Relaxed structures: PbTiO3/CaSnO3 on KTaO3(001)

Each layer is strained to the substrate's lattice, and an alloy is one ordered cell. In a superlattice, the layers' middles were held while the interfaces relaxed.

A superlattice of the two layers (Ca11O72Pb13Sn11Ti13), relaxed in r2SCAN:
120
Lattice="5.643 0 0 0 5.643 0 0 0 46.8642" pbc="T T T"
Ti 2.777 2.751 0.108
Sn 0.005 5.6 0.076
O 4.034 1.308 0.378
O 4.365 4.055 0.394
Ca 5.597 2.588 1.932
Ca 2.862 5.364 1.932
O 0.545 0.206 2.018
O 2.324 2.972 1.964
O 3.932 1.118 3.52
O 4.515 3.949 3.513
Sn 2.83 2.812 3.946
Sn 5.625 0.002 3.955
O 1.683 4.488 4.342
O 1.133 1.675 4.364
Ca 2.75 0.268 5.886
O 3.413 2.599 5.9
Ca 0.067 3.091 5.895
O 5.049 5.418 5.902
O 1.134 1.679 7.433
O 1.688 4.5 7.433
Sn 0 0 7.854
Sn 2.821 2.821 7.854
O 3.955 1.143 8.274
O 4.509 3.964 8.274
O 0.583 0.216 9.817
Ca 5.58 2.55 9.817
O 2.238 3.037 9.817
Ca 2.884 5.372 9.817
O 3.955 1.143 11.36
O 4.509 3.964 11.36
Sn 0 0 11.78
Sn 2.821 2.821 11.78
O 1.134 1.679 12.201
O 1.688 4.5 12.201
Ca 2.759 0.271 13.744
O 3.405 2.606 13.744
Ca 0.063 3.093 13.744
O 5.06 5.427 13.744
O 1.133 1.676 15.267
O 1.685 4.503 15.292
Sn 5.636 0.007 15.701
Sn 2.818 2.818 15.698
O 3.947 1.141 16.125
O 4.503 3.969 16.134
O 2.234 3.014 17.65
O 0.566 0.236 17.658
Ca 5.569 2.572 17.692
Ca 2.866 5.36 17.662
O 3.941 1.153 19.226
O 4.463 3.989 19.242
Sn 5.634 0.006 19.612
Sn 2.782 2.806 19.615
O 1.656 4.495 19.92
O 1.054 1.737 20.026
O 3.253 2.753 21.618
O 5.32 5.461 21.638
Pb 2.783 0.145 21.66
Ca 0.007 3.057 21.716
O 1.289 1.444 23.309
O 1.463 4.186 23.348
Ti 5.618 0.167 23.521
Ti 2.867 2.978 23.515
O 4.182 1.307 23.695
O 4.294 4.11 23.703
Pb 2.839 0.256 25.521
O 2.654 2.698 25.478
Pb 0.042 3.077 25.49
O 0.175 5.535 25.477
O 4.228 1.328 27.323
O 4.236 4.158 27.322
Ti 0.015 0.148 27.422
Ti 2.835 2.973 27.42
O 1.425 1.324 27.54
O 1.402 4.148 27.536
Pb 2.832 0.193 29.388
O 2.963 2.736 29.37
Pb 0.027 3.013 29.386
O 5.5 5.558 29.37
O 1.41 1.411 31.203
O 1.411 4.233 31.203
Ti 0 0 31.315
Ti 2.821 2.821 31.315
O 4.232 1.41 31.427
O 4.233 4.232 31.427
O 0.147 0 33.259
Pb 2.841 0.001 33.259
O 2.675 2.821 33.259
Pb 5.624 2.822 33.259
O 4.232 1.41 35.091
O 4.233 4.232 35.091
Ti 0 0 35.203
Ti 2.821 2.821 35.203
O 1.41 1.411 35.315
O 1.411 4.233 35.315
O 5.496 0 37.146
Pb 0.019 2.821 37.146
O 2.968 2.822 37.146
Pb 2.802 5.642 37.146
O 1.403 1.496 38.985
O 1.415 4.319 38.982
Ti 2.835 2.692 39.095
Ti 5.632 5.516 39.08
O 4.234 1.478 39.183
O 4.232 4.302 39.181
O 0.139 0.122 41.038
Pb 0.03 2.574 41.024
O 2.681 2.953 41.037
Pb 2.8 5.383 41.026
O 4.248 1.508 42.858
O 4.224 4.323 42.867
Ti 2.844 2.681 43.013
Ti 5.622 5.513 42.968
O 1.398 1.524 43.087
O 1.415 4.342 43.097
O 5.434 0.144 44.911
Pb 0.009 2.655 44.875
O 3.021 2.919 44.946
Pb 2.793 5.428 44.893
O 1.245 1.662 46.725
O 1.658 4.427 46.726
